Relaxed structures from a DFT study of the reaction Al(CH3)3* → Al(CH3)2* + CH3* on Mo(110) precovered with 7.1 CH3 per nm²

They can include metastable forms and reference structures, such as a clean host or a free molecule. Learned potentials proposed many of the starting structures, and made any amorphous part.

A slab (C8H24Mo64), relaxed in rev-vdW-DF2 with the first 32 atoms held:
96
Lattice="10.9074 0 0 -3.6358 10.2836 0 0 0 25" pbc="T T F"
Mo 0 0 6
Mo 2.727 0 6
Mo 5.454 0 6
Mo 8.181 0 6
Mo -0.909 2.571 6
Mo 1.818 2.571 6
Mo 4.545 2.571 6
Mo 7.272 2.571 6
Mo -1.818 5.142 6
Mo 0.909 5.142 6
Mo 3.636 5.142 6
Mo 6.363 5.142 6
Mo -2.727 7.713 6
Mo 0 7.713 6
Mo 2.727 7.713 6
Mo 5.454 7.713 6
Mo 0.909 1.285 8.226
Mo 3.636 1.285 8.226
Mo 6.363 1.285 8.226
Mo 9.089 1.285 8.226
Mo 0 3.856 8.226
Mo 2.727 3.856 8.226
Mo 5.454 3.856 8.226
Mo 8.181 3.856 8.226
Mo -0.909 6.427 8.226
Mo 1.818 6.427 8.226
Mo 4.545 6.427 8.226
Mo 7.272 6.427 8.226
Mo -1.818 8.998 8.226
Mo 0.909 8.998 8.226
Mo 3.636 8.998 8.226
Mo 6.363 8.998 8.226
Mo 8.203 0.019 10.447
Mo 7.273 2.567 10.442
Mo 6.386 5.131 10.446
Mo -0.001 7.69 10.45
Mo 2.738 7.708 10.443
Mo 8.168 7.714 10.449
Mo 1.826 10.277 10.446
Mo 0.008 -0.001 10.46
Mo 2.71 0.015 10.465
Mo -0.904 2.561 10.477
Mo 1.794 2.585 10.462
Mo 4.536 2.585 10.482
Mo 0.919 5.135 10.481
Mo 3.625 5.145 10.474
Mo 9.052 5.146 10.458
Mo 5.48 7.698 10.479
Mo 6.383 1.2 12.624
Mo 9.051 1.248 12.59
Mo 3.655 1.286 12.58
Mo 5.407 3.827 12.613
Mo -0.03 3.857 12.555
Mo 8.186 3.874 12.647
Mo 4.558 6.389 12.551
Mo -0.887 6.516 12.605
Mo 3.639 8.922 12.613
Mo 6.334 8.961 12.615
Mo -1.777 9.054 12.595
Mo 0.932 9.072 12.59
Mo 1.776 6.478 12.737
Mo 0.925 1.253 12.762
Mo 2.749 3.825 12.779
Mo 7.299 6.415 12.809
C 4.884 0.444 14.358
C 0.953 3.148 14.427
C 3.494 7.304 14.364
C 0.397 6.587 14.622
C 6.77 7.74 14.633
C -2.092 10.272 14.622
H 5.912 0.802 14.687
H 5.267 3.69 14.739
C 4.143 3.783 14.659
C 7.77 5.027 14.659
H -0.729 6.517 14.702
H 3.625 8.37 14.726
H 6.304 8.775 14.714
H -1.658 9.225 14.691
H 1.208 9.656 14.71
H 0.061 3.728 14.785
H 8.177 3.968 14.751
H 4.339 6.748 14.828
H 0.819 2.143 14.881
H 1.827 3.597 14.939
H 2.593 6.933 14.883
H 4.193 0.976 15.036
H 2.279 0.577 15.19
H 3.809 2.914 15.246
H 3.895 4.691 15.231
H 6.831 4.997 15.231
H 8.495 5.616 15.241
H 0.749 5.739 15.234
H 6.091 7.133 15.248
H 0.606 7.521 15.171
H 7.719 7.825 15.183
H -3.021 10.217 15.21
